Relaxed structures from a DFT study of these cases:
- tricarbonyl(cycloheptatriene)molybdenum adsorbed on a full inhibitor layer of bis(dimethylamino)dimethylsilane (bound by SiMe2(NMe2)2 + H* → SiC4H12N* + C2H7N; 2.1 per nm²) on amorphous SiO2 with 4.1 OH per nm²
- the reaction [C4H12NSi]* + Mo(cht)(CO)3 → [C4H12NSi]Mo(cht)(CO)2* + CO (Mo(cht)(CO)3 = tricarbonyl(cycloheptatriene)molybdenum) at a full inhibitor layer of bis(dimethylamino)dimethylsilane (bound by SiMe2(NMe2)2 + H* → SiC4H12N* + C2H7N; 2.1 per nm²) on amorphous SiO2 with 4.1 OH per nm²
- the reaction O-H* + Mo(cht)(CO)3 → O-Mo(CO)3(cht·H)* (Mo(cht)(CO)3 = tricarbonyl(cycloheptatriene)molybdenum) at a full inhibitor layer of bis(dimethylamino)dimethylsilane (bound by SiMe2(NMe2)2 + H* → SiC4H12N* + C2H7N; 2.1 per nm²) on amorphous SiO2 with 4.1 OH per nm²
- the reaction Mo(cht)(CO)3 → Mo(cht)(CO)2* + CO (Mo(cht)(CO)3 = tricarbonyl(cycloheptatriene)molybdenum) at a full inhibitor layer of bis(dimethylamino)dimethylsilane (bound by SiMe2(NMe2)2 + H* → SiC4H12N* + C2H7N; 2.1 per nm²) on amorphous SiO2 with 4.1 OH per nm²
- tricarbonyl(cycloheptatriene)molybdenum adsorbed on a full inhibitor layer of bis(dimethylamino)dimethylsilane (bound by SiMe2(NMe2)2 + H* → SiC4H12N* + C2H7N; 2.1 per nm²), less one molecule per cell, on amorphous SiO2 with 4.1 OH per nm²
- the reaction O-H* + Mo(cht)(CO)3 → O-Mo(CO)3(cht·H)* (Mo(cht)(CO)3 = tricarbonyl(cycloheptatriene)molybdenum) at a full inhibitor layer of bis(dimethylamino)dimethylsilane (bound by SiMe2(NMe2)2 + H* → SiC4H12N* + C2H7N; 2.1 per nm²), less one molecule per cell, on amorphous SiO2 with 4.1 OH per nm²
- the reaction Mo(cht)(CO)3 → Mo(cht)(CO)2* + CO (Mo(cht)(CO)3 = tricarbonyl(cycloheptatriene)molybdenum) at a full inhibitor layer of bis(dimethylamino)dimethylsilane (bound by SiMe2(NMe2)2 + H* → SiC4H12N* + C2H7N; 2.1 per nm²), less one molecule per cell, on amorphous SiO2 with 4.1 OH per nm²
- the reaction [C4H12NSi]* + Mo(cht)(CO)3 → [C4H12NSi]Mo(cht)(CO)2* + CO (Mo(cht)(CO)3 = tricarbonyl(cycloheptatriene)molybdenum) at a full inhibitor layer of bis(dimethylamino)dimethylsilane (bound by SiMe2(NMe2)2 + H* → SiC4H12N* + C2H7N; 2.1 per nm²), less one molecule per cell, on amorphous SiO2 with 4.1 OH per nm²

They can include metastable forms and reference structures, such as a clean host or a free molecule. Learned potentials proposed many of the starting structures, and made any amorphous part.

A slab (C21H53MoN3O62Si32), relaxed in r2SCAN+rVV10 with the first 34 atoms held:
172
Lattice="12.0481 0 0 -0.1842 12.0409 0 0 0 30" pbc="T T F"
H 6.495 8.504 6
H 1.397 2.37 6.221
H 5.891 4.253 6.189
H 11.44 11.547 6.236
O 0.269 11.591 6.618
O 0.771 2.226 6.933
O 8.161 3.645 7.092
H 10.633 4.226 7.212
Si 6.606 3.958 7.436
Si 6.571 8.685 7.449
Si 0.771 0.764 7.654
O 7.192 10.182 7.744
H 2.94 4.14 7.884
Si 9.444 3.98 8.027
O 5.941 2.668 8.148
O 7.549 7.546 8.092
O 5.076 8.57 8.086
O 2.237 0.405 8.21
O 6.488 5.182 8.481
O 9.145 0.083 8.704
O 11.695 0.874 8.784
O 9.067 5.368 8.81
O 3.884 10.753 8.875
O 9.703 2.679 8.951
Si 7.654 6.183 8.968
Si 7.948 10.878 9.001
Si 3.326 0.06 9.346
Si 10.2 1.178 9.301
Si 4.285 9.267 9.312
O 8.806 9.659 9.647
O 2.968 8.441 9.835
O 6.863 11.426 10.101
O 5.329 9.28 10.562
O 2.308 11.819 10.685
Si 3.011 4.297 9.336
O 3.017 5.893 9.473
O 4.473 1.161 9.66
Si 5.365 2.512 9.664
O 4.379 3.74 9.993
O 1.798 3.611 10.17
O 7.301 6.469 10.514
Si 2.856 7.024 10.583
O 6.549 2.62 10.778
O 10.358 1.104 10.904
Si 9.192 9.473 11.214
O 1.42 6.796 11.303
O 10.673 10.022 11.456
O 11.742 3.264 11.601
O 4.139 7.034 11.591
Si 1.308 3.321 11.691
O 9.011 7.963 11.734
Si 7.101 11.49 11.704
O 9.053 3.162 11.811
Si 4.979 8.401 11.919
O 7.979 0.852 12.023
Si 10.465 2.343 11.958
Si 7.613 2.423 11.988
Si 7.668 7.076 11.957
Si 2.007 0.301 12.132
O 8.153 10.339 12.109
O 1.993 1.935 12.226
O 0.31 11.854 12.332
O 6.413 7.964 12.523
O 1.712 4.583 12.667
O 5.855 11.348 12.727
Si 1.171 6.125 12.764
Si 11.433 10.613 12.752
O 3.992 9.265 12.858
O 7.974 5.923 13.022
O 0.319 9.382 13.23
O 11.7 6.144 13.336
O 2.741 11.622 13.26
O 10.747 1.781 13.441
O 7.038 2.728 13.469
O 1.925 7.176 13.768
O 10.35 11.198 13.827
Si 3.362 10.285 13.949
H 5.151 4.756 14.172
Si 1.137 8.515 14.326
H 7.859 10.169 14.284
Si 5.932 11.304 14.381
Si 10.268 0.647 14.483
Si 8.488 5.807 14.557
O 8.71 0.969 14.78
Si 7.351 1.852 14.829
H 4.484 3.226 14.757
O 9.14 4.355 14.806
O 9.674 6.901 14.809
Si 11.252 6.575 14.863
O 2.286 9.498 14.875
O 7.124 10.34 14.884
O 4.541 10.722 14.942
O 6.167 0.763 14.965
C 4.591 4.291 14.987
H 3.588 4.734 15.018
H 4.35 7.23 15.041
O 0.008 7.934 15.328
H 8.626 3.811 15.439
O 7.289 6.133 15.561
H 5.459 8.349 15.836
O 11.082 0.709 15.867
O 11.641 5.43 15.905
C 4.855 7.45 15.986
H 1.662 0.788 16.072
O 7.375 2.848 16.095
H 6.575 3.513 16.166
H 10.224 9.554 16.215
H 1.619 3.335 16.341
N 5.301 4.461 16.265
Si 5.969 6.075 16.521
H 2.655 11.576 16.501
H 2.244 6.318 16.59
H 4.089 7.683 16.727
C 1.941 0.061 16.835
H 0.041 2.722 16.784
H 8.916 10.602 16.778
C 9.929 10.255 16.999
N 0.679 11.148 17.047
H 4.436 2.749 17.125
C 0.867 3.339 17.139
Si 11.098 11.694 17.135
H 9.709 4.313 17.19
Si 0.326 5.089 17.347
C 4.563 3.811 17.357
H 3.573 4.245 17.509
C 1.707 6.306 17.545
H 9.888 6.703 17.479
H 1.956 9.563 17.548
H 1.355 7.321 17.727
H 2.21 0.61 17.752
H 9.879 9.706 17.943
H 1.318 2.885 18.017
C 1.083 10.086 17.953
H 0.278 9.356 18.067
C 10.024 4.233 18.234
H 5.115 3.888 18.292
H 2.408 6.039 18.334
C 6.489 6.223 18.293
H 10.425 3.239 18.411
C 10.407 6.591 18.438
H 7.06 7.146 18.422
H 11.155 7.379 18.535
N 11.049 5.26 18.553
H 7.125 5.387 18.593
C 10.904 0.581 18.71
H 9.883 0.973 18.705
H 11.594 1.409 18.887
H 9.149 4.372 18.864
H 5.633 6.261 18.97
H 1.353 10.453 18.955
H 9.678 6.715 19.24
H 10.804 11.938 19.56
O 2.623 3.842 19.922
C 1.574 4.296 20.186
C 0.879 6.735 20.572
O 1.492 7.722 20.592
H 8.779 4.745 20.744
Mo 11.948 5.047 20.721
H 9.88 2.674 21.027
C 9.611 4.763 21.441
C 10.32 3.52 21.54
H 9.259 6.811 21.683
C 9.886 5.984 22
H 11.942 2.28 22.088
C 11.548 3.287 22.186
C 0.365 4.232 22.8
C 0.121 5.612 22.907
H 1.362 3.87 23.027
C 10.811 6.227 23.159
H 0.967 6.197 23.254
H 10.937 7.303 23.282
H 10.369 5.853 24.093

A slab (C18H42MoN2O63Si31), relaxed in r2SCAN+rVV10 with the first 34 atoms held:
157
Lattice="12.0481 0 0 -0.1842 12.0409 0 0 0 30" pbc="T T F"
H 6.495 8.504 6
H 1.397 2.37 6.221
H 5.891 4.253 6.189
H 11.44 11.547 6.236
O 0.269 11.591 6.618
O 0.771 2.226 6.933
O 8.161 3.645 7.092
H 10.633 4.226 7.212
Si 6.606 3.958 7.436
Si 6.571 8.685 7.449
Si 0.771 0.764 7.654
O 7.192 10.182 7.744
H 2.94 4.14 7.884
Si 9.444 3.98 8.027
O 5.941 2.668 8.148
O 7.549 7.546 8.092
O 5.076 8.57 8.086
O 2.237 0.405 8.21
O 6.488 5.182 8.481
O 9.145 0.083 8.704
O 11.695 0.874 8.784
O 9.067 5.368 8.81
O 3.884 10.753 8.875
O 9.703 2.679 8.951
Si 7.654 6.183 8.968
Si 7.948 10.878 9.001
Si 3.326 0.06 9.346
Si 10.2 1.178 9.301
Si 4.285 9.267 9.312
O 8.806 9.659 9.647
O 2.968 8.441 9.835
O 6.863 11.426 10.101
O 5.329 9.28 10.562
O 2.308 11.819 10.685
Si 3.023 4.297 9.33
O 3.017 5.892 9.465
O 4.471 1.164 9.661
Si 5.365 2.513 9.662
O 4.393 3.748 9.991
O 1.818 3.588 10.152
O 7.316 6.458 10.523
Si 2.851 7.022 10.576
O 6.558 2.618 10.769
O 10.337 1.078 10.9
Si 9.188 9.486 11.225
O 1.405 6.789 11.278
O 11.74 3.259 11.524
O 10.653 10.044 11.536
O 4.133 7.031 11.583
Si 1.309 3.309 11.666
O 9.009 7.971 11.734
Si 7.09 11.49 11.705
O 9.059 3.166 11.822
Si 10.481 2.331 11.912
Si 4.967 8.4 11.918
O 7.959 0.857 12.05
Si 7.599 2.423 11.993
Si 7.663 7.092 11.964
Si 2.003 0.282 12.142
O 8.146 10.35 12.109
O 1.965 1.919 12.221
O 0.315 11.819 12.37
O 6.405 7.973 12.516
O 1.694 4.575 12.638
Si 1.163 6.121 12.743
O 5.837 11.337 12.711
O 3.975 9.255 12.86
Si 11.394 10.632 12.851
O 7.964 5.971 13.065
O 11.702 6.125 13.343
O 2.743 11.61 13.27
O 10.751 1.836 13.403
O 0.208 9.371 13.386
O 7.059 2.8 13.466
H 9.304 3.869 13.597
O 1.927 7.184 13.724
O 10.346 11.29 13.924
Si 3.365 10.272 13.964
Si 1.129 8.471 14.373
H 7.993 10.394 14.429
Si 5.948 11.323 14.365
Si 10.307 0.77 14.545
O 9.261 4.215 14.498
Si 8.562 5.679 14.542
O 8.748 1.113 14.848
O 6.212 0.79 14.898
Si 7.344 1.944 14.853
Si 11.3 6.455 14.914
O 9.713 6.768 14.934
O 2.278 9.484 14.887
O 7.143 10.363 14.881
O 4.569 10.711 14.929
H 5.645 8.158 15.239
H 4.649 6.703 15.3
H 1.592 2.788 15.36
O 0.089 7.781 15.414
H 2.506 4.288 15.542
O 7.422 5.657 15.669
O 11.236 0.899 15.837
O 11.668 5.214 15.845
C 5.218 7.409 15.911
O 7.107 2.86 16.15
C 1.921 3.539 16.083
H 7.225 3.82 16.067
H 11.28 1.777 16.337
H 4.523 7.921 16.581
H 2.434 0.739 16.655
H 2.592 3.064 16.802
Si 6.606 6.579 16.821
H 8.075 8.551 16.806
Si 0.472 4.328 16.93
H 9.66 4.102 17.033
H 4.585 1.645 17.111
C 3.116 0.101 17.206
H 4.086 5.363 17.209
H 5.638 10.059 17.246
C 4.438 0.611 17.408
N 11.434 3.054 17.463
C 7.862 7.754 17.522
H 1.313 10.83 17.549
H 4.818 3.826 17.703
H 8.807 7.254 17.744
C 2.372 10.971 17.734
C 10.068 3.457 17.809
H 9.428 2.573 17.877
H 1.602 6.266 17.933
C 4.717 4.89 17.961
N 6.007 5.546 18.035
C 5.309 12.039 18.053
H 6.366 0.619 18.222
C 5.488 10.549 18.217
H 0.955 1.876 18.254
C 0.972 5.457 18.313
H 7.498 8.213 18.443
C 11.996 2.198 18.52
H 11.38 1.302 18.632
C 3.001 9.999 18.58
H 7.09 3.899 18.816
H 10.026 3.98 18.774
H 0.096 5.916 18.779
H 6.395 10.379 18.797
H 4.199 4.946 18.924
C 6.867 4.951 19.043
C 4.327 9.939 18.961
H 1.533 4.93 19.087
H 7.812 5.492 19.112
H 2.316 9.323 19.08
Mo 3.548 0.098 19.518
H -0.004 2.709 19.49
H 4.565 9.22 19.737
C 3.141 1.981 19.869
H 6.387 4.985 20.027
O 2.834 3.068 20.132
C 1.864 11.838 20.766
C 4.849 0.135 21.019
O 0.967 11.725 21.483
O 5.648 0.129 21.846

A slab (C18H42MoN2O63Si31), relaxed in r2SCAN+rVV10 with the first 34 atoms held:
157
Lattice="12.0481 0 0 -0.1842 12.0409 0 0 0 30" pbc="T T F"
H 6.495 8.504 6
H 1.397 2.37 6.221
H 5.891 4.253 6.189
H 11.44 11.547 6.236
O 0.269 11.591 6.618
O 0.771 2.226 6.933
O 8.161 3.645 7.092
H 10.633 4.226 7.212
Si 6.606 3.958 7.436
Si 6.571 8.685 7.449
Si 0.771 0.764 7.654
O 7.192 10.182 7.744
H 2.94 4.14 7.884
Si 9.444 3.98 8.027
O 5.941 2.668 8.148
O 7.549 7.546 8.092
O 5.076 8.57 8.086
O 2.237 0.405 8.21
O 6.488 5.182 8.481
O 9.145 0.083 8.704
O 11.695 0.874 8.784
O 9.067 5.368 8.81
O 3.884 10.753 8.875
O 9.703 2.679 8.951
Si 7.654 6.183 8.968
Si 7.948 10.878 9.001
Si 3.326 0.06 9.346
Si 10.2 1.178 9.301
Si 4.285 9.267 9.312
O 8.806 9.659 9.647
O 2.968 8.441 9.835
O 6.863 11.426 10.101
O 5.329 9.28 10.562
O 2.308 11.819 10.685
Si 3.022 4.296 9.33
O 3.019 5.891 9.465
O 4.472 1.163 9.66
Si 5.366 2.512 9.663
O 4.391 3.746 9.991
O 1.814 3.589 10.149
O 7.319 6.456 10.524
Si 2.85 7.022 10.575
O 6.557 2.616 10.773
O 10.342 1.083 10.899
Si 9.187 9.486 11.224
O 1.403 6.788 11.275
O 11.737 3.264 11.531
O 10.65 10.049 11.53
O 4.131 7.032 11.584
Si 1.307 3.31 11.665
O 9.013 7.972 11.733
Si 7.091 11.493 11.707
O 9.057 3.166 11.835
Si 10.481 2.331 11.918
Si 4.97 8.398 11.917
O 7.976 0.855 12.035
Si 7.598 2.417 11.997
Si 7.67 7.091 11.964
Si 2.002 0.283 12.14
O 8.138 10.344 12.109
O 1.962 1.919 12.217
O 0.317 11.815 12.372
O 6.408 7.968 12.514
O 1.701 4.575 12.634
Si 1.167 6.119 12.741
O 5.845 11.366 12.726
Si 11.395 10.627 12.847
O 3.987 9.261 12.857
O 7.98 5.975 13.067
O 11.709 6.119 13.349
O 2.748 11.616 13.266
O 10.756 1.827 13.406
O 0.204 9.36 13.375
O 7.045 2.772 13.472
H 9.297 3.87 13.596
O 1.933 7.183 13.718
O 10.348 11.279 13.923
Si 3.368 10.278 13.956
Si 1.131 8.469 14.363
H 7.986 10.38 14.424
Si 5.95 11.325 14.382
Si 10.304 0.758 14.542
O 9.265 4.215 14.498
Si 8.572 5.682 14.547
O 8.742 1.093 14.832
Si 7.345 1.935 14.867
Si 11.317 6.447 14.923
O 2.278 9.488 14.871
O 7.138 10.35 14.88
O 4.562 10.719 14.931
O 6.212 0.78 14.962
O 9.73 6.76 14.953
H 5.598 8.117 15.187
H 1.523 2.682 15.326
H 4.589 6.671 15.283
O 0.102 7.779 15.415
H 2.489 4.156 15.455
O 7.424 5.669 15.664
O 11.22 0.888 15.844
O 11.702 5.211 15.854
C 5.173 7.381 15.874
C 1.897 3.436 16.025
H 7.252 3.828 16.062
O 7.148 2.867 16.155
H 11.256 1.769 16.338
H 4.497 7.914 16.548
H 2.575 2.951 16.731
Si 6.565 6.576 16.798
H 8.007 8.559 16.754
H 2.857 0.561 16.895
Si 0.5 4.279 16.906
H 9.682 4.153 17.063
H 4.093 5.256 17.121
H 2.272 8.834 17.312
C 2.869 11.674 17.425
H 5.12 0.185 17.457
N 11.427 3.044 17.458
C 7.763 7.804 17.505
H 0.809 11.273 17.459
H 4.895 3.748 17.6
C 1.781 10.887 17.747
C 10.081 3.491 17.83
H 8.7 7.34 17.821
C 4.229 11.497 17.839
H 9.413 2.629 17.906
C 4.73 4.799 17.879
H 1.722 6.166 17.914
N 5.979 5.525 18.002
C 1.859 9.43 18.136
H 0.915 1.797 18.202
C 1.075 5.37 18.293
H 0.849 9.063 18.315
H 7.33 8.316 18.367
C 11.98 2.163 18.498
H 11.328 1.294 18.627
H 7.113 3.922 18.802
H 10.074 4.012 18.797
H 4.187 4.806 18.828
H 0.228 5.844 18.795
C 4.732 10.573 18.765
H 1.642 4.805 19.037
C 6.841 4.963 19.026
H 5.78 10.684 19.021
H 7.76 5.544 19.12
C 2.674 9.249 19.391
H 0.028 2.666 19.468
C 4.002 9.599 19.525
C 3.055 1.594 19.806
Mo 2.91 11.679 19.772
O 3.041 2.752 19.877
H 6.337 4.972 20
H 2.265 8.606 20.162
H 4.537 9.191 20.377
C 1.11 11.669 20.599
O 0.039 11.634 21.023
C 3.767 11.877 21.544
O 4.456 -0.001 22.567

A slab (C18H42MoN2O63Si31), relaxed in r2SCAN+rVV10 with the first 34 atoms held:
157
Lattice="12.0481 0 0 -0.1842 12.0409 0 0 0 30" pbc="T T F"
H 6.495 8.504 6
H 1.397 2.37 6.221
H 5.891 4.253 6.189
H 11.44 11.547 6.236
O 0.269 11.591 6.618
O 0.771 2.226 6.933
O 8.161 3.645 7.092
H 10.633 4.226 7.212
Si 6.606 3.958 7.436
Si 6.571 8.685 7.449
Si 0.771 0.764 7.654
O 7.192 10.182 7.744
H 2.94 4.14 7.884
Si 9.444 3.98 8.027
O 5.941 2.668 8.148
O 7.549 7.546 8.092
O 5.076 8.57 8.086
O 2.237 0.405 8.21
O 6.488 5.182 8.481
O 9.145 0.083 8.704
O 11.695 0.874 8.784
O 9.067 5.368 8.81
O 3.884 10.753 8.875
O 9.703 2.679 8.951
Si 7.654 6.183 8.968
Si 7.948 10.878 9.001
Si 3.326 0.06 9.346
Si 10.2 1.178 9.301
Si 4.285 9.267 9.312
O 8.806 9.659 9.647
O 2.968 8.441 9.835
O 6.863 11.426 10.101
O 5.329 9.28 10.562
O 2.308 11.819 10.685
Si 3.023 4.297 9.33
O 3.015 5.892 9.467
O 4.471 1.164 9.661
Si 5.366 2.513 9.663
O 4.393 3.748 9.99
O 1.817 3.588 10.151
O 7.313 6.461 10.521
Si 2.85 7.023 10.578
O 6.557 2.617 10.773
O 10.339 1.078 10.899
Si 9.188 9.485 11.224
O 1.405 6.792 11.282
O 11.741 3.259 11.525
O 10.653 10.046 11.532
O 4.132 7.032 11.585
Si 1.31 3.31 11.666
O 9.009 7.97 11.733
Si 7.091 11.49 11.706
O 9.06 3.165 11.823
Si 10.482 2.33 11.912
Si 4.967 8.401 11.918
O 7.967 0.855 12.043
Si 7.6 2.42 11.995
Si 7.662 7.092 11.962
Si 2.006 0.284 12.142
O 8.144 10.347 12.109
O 1.968 1.921 12.22
O 0.317 11.822 12.367
O 6.406 7.975 12.515
O 1.695 4.576 12.637
Si 1.164 6.121 12.746
O 5.844 11.346 12.722
Si 11.399 10.631 12.844
O 3.977 9.26 12.856
O 7.958 5.965 13.057
O 11.704 6.125 13.35
O 2.747 11.615 13.272
O 10.753 1.832 13.402
O 0.222 9.371 13.366
O 7.062 2.786 13.472
H 9.314 3.873 13.58
O 1.929 7.182 13.729
O 10.356 11.283 13.924
Si 3.369 10.276 13.962
Si 1.133 8.476 14.365
H 7.999 10.392 14.442
Si 5.954 11.32 14.377
Si 10.314 0.763 14.543
O 9.284 4.222 14.48
Si 8.568 5.678 14.529
O 8.752 1.097 14.843
O 6.216 0.783 14.927
Si 7.352 1.933 14.86
Si 11.291 6.476 14.913
O 9.704 6.786 14.914
O 2.281 9.487 14.882
O 7.145 10.351 14.885
O 4.573 10.704 14.933
H 4.715 6.596 15.169
H 5.588 8.128 15.198
H 1.611 2.827 15.357
O 0.081 7.802 15.405
H 2.455 4.375 15.474
O 7.434 5.636 15.662
O 11.244 0.899 15.834
C 5.189 7.329 15.828
O 11.642 5.255 15.874
C 1.922 3.613 16.05
H 7.254 3.819 16.06
O 7.136 2.86 16.153
H 11.293 1.782 16.324
H 4.417 7.763 16.468
H 3.018 1.14 16.568
H 8.015 8.574 16.73
H 2.636 3.195 16.763
Si 6.59 6.572 16.783
Si 0.469 4.357 16.928
H 9.659 4.097 17.044
H 1.306 11.455 16.992
C 3.399 0.308 17.147
H 4.09 5.323 17.176
N 11.449 3.065 17.447
H 5.315 9.701 17.374
C 2.306 11.311 17.389
C 7.83 7.779 17.456
H 5.146 1.462 17.552
H 4.878 3.801 17.629
C 4.727 0.467 17.663
H 8.788 7.295 17.66
C 10.081 3.45 17.81
H 9.452 2.558 17.877
C 4.735 4.853 17.919
N 5.997 5.559 18.018
H 1.612 6.271 17.968
H 0.997 1.906 18.211
C 2.509 10.141 18.191
C 0.986 5.453 18.334
H 7.483 8.241 18.381
C 5.076 10.101 18.367
C 5.273 11.596 18.397
C -0.014 2.208 18.489
H 1.601 9.605 18.451
H 11.437 1.299 18.598
H 7.126 3.951 18.818
H 10.043 3.964 18.78
H 0.118 5.898 18.828
C 3.679 9.72 18.792
H 6.2 11.961 18.825
H 4.212 4.861 18.88
C 6.866 4.996 19.037
H 1.559 4.904 19.085
H 7.791 5.569 19.115
H 5.776 9.649 19.069
H 0.031 2.705 19.466
H 3.588 8.892 19.486
Mo 3.122 12.024 19.474
C 3.185 1.882 19.936
H 6.373 5.019 20.015
O 3.028 2.994 20.228
C 1.373 11.939 20.377
O 0.343 11.953 20.899
C 4.052 11.656 21.194
O 4.627 11.409 22.159

A slab (C8H34N2O60Si31), relaxed in r2SCAN+rVV10 with the first 34 atoms held:
135
Lattice="12.0481 0 0 -0.1842 12.0409 0 0 0 27.5" pbc="T T F"
H 6.495 8.504 6
H 1.397 2.37 6.221
H 5.891 4.253 6.189
H 11.44 11.547 6.235
O 0.269 11.591 6.618
O 0.771 2.226 6.933
O 8.161 3.645 7.092
H 10.633 4.226 7.212
Si 6.606 3.958 7.436
Si 6.571 8.685 7.449
Si 0.771 0.764 7.654
O 7.192 10.182 7.743
H 2.94 4.14 7.884
Si 9.444 3.98 8.027
O 5.941 2.668 8.148
O 7.549 7.546 8.092
O 5.076 8.57 8.086
O 2.237 0.405 8.21
O 6.488 5.182 8.481
O 9.145 0.083 8.704
O 11.695 0.874 8.784
O 9.067 5.368 8.81
O 3.884 10.753 8.875
O 9.703 2.679 8.951
Si 7.654 6.183 8.968
Si 7.948 10.878 9
Si 3.326 0.06 9.347
Si 10.2 1.178 9.301
Si 4.285 9.267 9.312
O 8.806 9.659 9.647
O 2.968 8.441 9.835
O 6.863 11.426 10.101
O 5.329 9.28 10.562
O 2.308 11.819 10.685
Si 3.023 4.295 9.33
O 3.017 5.889 9.471
O 4.473 1.163 9.661
Si 5.367 2.512 9.663
O 4.392 3.746 9.992
O 1.814 3.583 10.144
O 7.314 6.457 10.522
Si 2.85 7.024 10.577
O 6.557 2.618 10.776
O 10.341 1.078 10.899
Si 9.188 9.484 11.222
O 1.402 6.797 11.277
O 11.738 3.261 11.529
O 10.657 10.036 11.523
O 4.129 7.036 11.588
Si 1.308 3.308 11.66
O 9.01 7.969 11.732
Si 7.088 11.489 11.708
O 9.06 3.161 11.835
Si 10.484 2.326 11.917
Si 4.968 8.403 11.92
O 7.972 0.852 12.036
Si 7.599 2.415 11.998
Si 7.665 7.091 11.962
Si 2.003 0.281 12.141
O 8.141 10.343 12.109
O 1.962 1.919 12.219
O 0.317 11.812 12.362
O 6.406 7.97 12.516
O 1.699 4.578 12.624
Si 1.166 6.123 12.739
O 5.844 11.358 12.729
Si 11.403 10.618 12.836
O 3.99 9.262 12.87
O 7.974 5.971 13.062
O 11.706 6.121 13.344
O 2.744 11.611 13.267
O 10.764 1.82 13.403
O 0.222 9.358 13.365
O 7.059 2.773 13.477
H 9.302 3.864 13.581
O 1.933 7.179 13.725
O 10.349 11.264 13.906
Si 3.367 10.28 13.97
Si 1.137 8.471 14.368
H 7.957 10.333 14.369
Si 5.947 11.321 14.388
Si 10.313 0.739 14.531
O 9.294 4.221 14.479
Si 8.579 5.676 14.534
O 8.754 1.078 14.825
Si 7.361 1.921 14.866
Si 11.311 6.457 14.914
O 9.724 6.765 14.946
O 2.279 9.488 14.887
O 7.136 10.339 14.872
O 4.557 10.727 14.948
O 6.222 0.777 14.956
H 1.499 2.832 15.064
H 5.45 7.959 15.158
H 2.538 4.234 15.328
H 4.56 6.44 15.254
O 0.095 7.785 15.409
O 7.435 5.639 15.655
O 11.236 0.852 15.827
C 1.922 3.484 15.832
C 5.079 7.196 15.848
O 11.69 5.224 15.856
H 7.289 3.819 16.042
O 7.193 2.86 16.155
H 11.334 1.733 16.301
H 2.59 2.881 16.451
H 4.354 7.679 16.507
H 7.835 8.575 16.687
Si 0.573 4.283 16.818
Si 6.528 6.508 16.775
H 9.755 4.018 17.034
H 4.141 5.032 17.173
N 11.564 3.019 17.422
C 7.646 7.822 17.455
H 5.066 3.581 17.6
C 10.203 3.399 17.809
H 1.827 6.165 17.808
H 8.613 7.426 17.771
H 9.586 2.503 17.915
C 4.833 4.611 17.901
N 6.027 5.429 18.001
H 1.141 1.888 18.156
C 1.209 5.353 18.199
H 7.185 8.325 18.308
C 0.129 2.17 18.45
H 11.599 1.25 18.561
H 0.378 5.808 18.745
H 7.288 3.901 18.756
H 10.181 3.943 18.764
H 4.319 4.574 18.869
H 1.814 4.79 18.912
C 6.958 4.922 18.991
H 7.841 5.561 19.053
H 0.173 2.67 19.426
H 6.491 4.903 19.984
